Relaxed crystal structures

AlPO4 (Amm2), relaxed in PBE:
{"group": "Amm2", "cell": {"a": 5.281, "b": 15.234, "c": 9.492}, "sites": [["Al", "2a", 0, 0, 0.115], ["P", "2b", 0.5, 0, 0.9119], ["P", "4d", 0, 0.1987, 0.134], ["Al", "4e", 0.5, 0.1772, 0.9432], ["O", "4c", 0.2664, 0, 0.0065], ["O", "4d", 0, 0.1027, 0.1969], ["O", "4e", 0.5, 0.0868, 0.8256], ["O", "8f", 0.2356, 0.205, 0.0324], ["O", "4d", 0, 0.2677, 0.2445]]}

AlPO4 (Imm2), relaxed in PBE:
{"group": "Imm2", "cell": {"a": 5.358, "b": 16.334, "c": 8.368}, "sites": [["Al", "2a", 0, 0, 0.115], ["P", "2b", 0.5, 0, 0.8942], ["P", "4d", 0, 0.1808, 0.116], ["Al", "4d", 0.5, 0.1775, 0.8901], ["O", "4c", 0.2682, 0, 0.0008], ["O", "4d", 0, 0.0975, 0.2069], ["O", "4d", 0.5, 0.0794, 0.7936], ["O", "8e", 0.2338, 0.1886, 0.0102], ["O", "4d", 0, 0.2494, 0.2402]]}

AlPO4 (Cm), relaxed in PBE:
{"group": "Im", "cell": {"a": 5.135, "b": 16.192, "c": 8.241, "beta": 89.87}, "sites": [["Al", "2a", 0.048, 0, 0.116], ["P", "2a", 0.55, 0, 0.9048], ["P", "4b", 0.1465, 0.1797, 0.1289], ["Al", "4b", 0.6459, 0.1781, 0.9012], ["O", "2a", 0.2564, 0, 0.9454], ["O", "2a", 0.7138, 0, 0.0639], ["O", "4b", 0.1103, 0.0948, 0.2142], ["O", "4b", 0.6148, 0.0792, 0.8079], ["O", "4b", 0.4271, 0.1886, 0.0645], ["O", "4b", 0.9589, 0.1878, 0.9836], ["O", "4b", 0.0908, 0.2476, 0.2534]]}

Al2Si4O11 (C2/m), relaxed in PBE:
{"group": "C2/m", "cell": {"a": 5.359, "b": 9.026, "c": 10.483, "beta": 93.54}, "sites": [["Al", "4g", 0, 0.3133, 0], ["Si", "8j", 0.333, 0.3231, 0.265], ["O", "2b", 0, 0.5, 0], ["O", "8j", 0.3035, 0.2833, 0.1111], ["O", "4i", 0.3581, 0.5, 0.2904], ["O", "8j", 0.082, 0.2601, 0.3278]]}

AlO(OH) (I212121), relaxed in PBE:
{"group": "I2_12_12_1", "cell": {"a": 5.439, "b": 5.233, "c": 7.877}, "sites": [["Al", "4c", 0, 0.25, 0.1084], ["O", "4b", 0.25, 0.3638, 0], ["O", "4a", 0.1207, 0, 0.25], ["H", "4a", 0.2994, 0, 0.25]]}

AlB3O6 (P63/mmc), relaxed in PBE:
{"group": "P6_3/mmc", "cell": {"a": 7.229, "c": 5.188}, "sites": [["Al", "2a", 0, 0, 0], ["O", "6h", 0.1132, 0.2264, 0.25], ["B", "6h", 0.2225, 0.445, 0.25], ["O", "6h", 0.4436, 0.8872, 0.25]]}

B2O3 (P-62m), relaxed in PBE:
{"group": "P-62m", "cell": {"a": 8.861, "c": 6.258}, "sites": [["B", "6j", 0.5287, 0.1641, 0], ["O", "6j", 0.8052, 0.5029, 0], ["O", "3f", 0.3864, 0, 0]]}

AlPO4 (C2), relaxed in PBE:
{"group": "C2", "cell": {"a": 14.164, "b": 8.904, "c": 5.072, "beta": 89.99}, "sites": [["Al", "2a", 0, 0.1106, 0], ["P", "2b", 0, 0.8983, 0.5], ["P", "4c", 0.2015, 0.1899, 0.169], ["Al", "4c", 0.202, 0.8348, 0.3316], ["O", "4c", 0.9662, 0.9983, 0.2691], ["O", "4c", 0.0982, 0.2203, 0.0854], ["O", "4c", 0.0829, 0.798, 0.4121], ["O", "4c", 0.2142, 0.025, 0.2523], ["O", "4c", 0.2243, 0.2951, 0.4008], ["O", "4c", 0.2687, 0.2214, 0.9374]]}
